KZn4SbO3 (P-6m2)

KZn4SbO3 was modelled from KZn4PO3 (P-6m2; itself a randomly generated crystal) by replacing P by Sb.

How was it computed?
The geometry is from PBE (VASP, 520 eV cutoff) under symmetry constraints. Single-point runs followed with r2SCAN (VASP). Values from the machine-learned potential MACE-MPA-0 follow a separate relaxation.

Computing times, on virtual CPUs of a shared server
Method | k-points | One run
PBE (VASP) | 5×5×6 | 93 s on 1 CPU
r2SCAN (VASP) | 5×5×6 | 5.5 min on 2 CPUs
MACE-MPA-0 | n/a | under 1 s on 1 CPU
One run is the wall time to compute the 9-atom cell from scratch, at fixed geometry with those k-points, plus any analysis of its bands, orbitals and charges, which differs between methods.

A machine-learned potential finds that this structure, once disturbed, distorts and gains at least 55 meV per atom.

What does the calculation predict?
Method | Band gap (eV) | Formation energy (eV/atom) | Volume per atom (Å³) | Bulk modulus (GPa)
PBE | 0.00 | −0.923 | 18.59 | n/a
MACE-MPA-0 | n/a | −1.040 | 18.54 | 52
r2SCAN | 0.34 | n/a | n/a | n/a

It has no band gap in PBE.

What is known of its stability?
At 0 K, MACE-MPA-0 finds no imaginary vibration in a supercell of 72 atoms.

Where are the atoms?
Hexagonal, P-6m2 (No. 187), with a = 6.533 Å, c = 4.525 Å
O 3j (0.5038, 0.0075, 0)
Sb 1b (0, 0, 1/2)
K 1f (2/3, 1/3, 1/2)
Zn 3j (0.2993, 0.1496, 0), 1c (1/3, 2/3, 0)